Relaxed point defects in MgSiAs2 (I-42d)

Each is one defect in a periodic cell, named by the atoms that it adds and removes. Nearby atoms may have rearranged, and its site needn't be the most stable one. Unless it was free, the lattice is the bulk crystal's, which may come from another functional.

Se in place of one As atom (As23Mg12SeSi12, charge -1), loosely relaxed in r2SCAN:
48
Lattice="-8.8784 2.9595 -5.3405 -2.9595 8.8784 5.3405 2.9595 8.8784 -5.3405" pbc="T T T"
Mg -5.912 11.805 -10.61
Mg -5.944 8.817 -7.953
Si -3.035 11.726 -7.968
As -7.377 13.131 -6.718
As -7.535 7.205 -6.597
As -4.464 10.497 -6.597
Si -5.224 6.88 -6.086
Si -0.028 11.783 -5.356
Si -5.906 11.865 -5.37
Mg -8.857 14.795 -5.356
Si -5.962 17.712 -5.373
Mg -3.098 8.701 -5.271
Mg -8.889 8.941 -5.284
As -4.571 13.338 -4.103
Se -7.097 4.309 -4.022
As 1.26 7.373 -3.985
As -1.308 10.294 -4.036
As -7.165 10.424 -3.98
As -7.175 16.255 -4.005
As -4.758 7.269 -3.773
Mg -8.787 5.864 -2.777
Si -5.884 8.945 -2.659
Si -0.001 8.879 -2.681
Mg -2.961 11.833 -2.703
Si -5.852 14.744 -2.73
Si -0.007 14.778 -2.687
Mg -2.979 17.736 -2.669
Mg -2.903 5.912 -2.622
Mg -8.876 11.894 -2.627
As -4.43 4.153 -1.396
As -7.403 7.639 -1.394
As -7.385 13.614 -1.36
As -1.472 1.64 -1.315
As -1.477 7.652 -1.297
As -10.373 10.15 -1.35
As -4.464 10.228 -1.269
As -1.482 13.52 -1.34
As -4.431 16.045 -1.329
Mg -5.868 5.941 -0.137
Si -2.972 8.922 0.013
Mg -6.003 11.901 0.047
Si -2.964 14.786 -0.005
As -1.706 4.401 1.318
As -4.229 7.39 1.311
As -7.663 10.321 1.328
As -4.235 13.312 1.34
As -1.692 10.382 1.356
Si -2.975 11.847 2.693
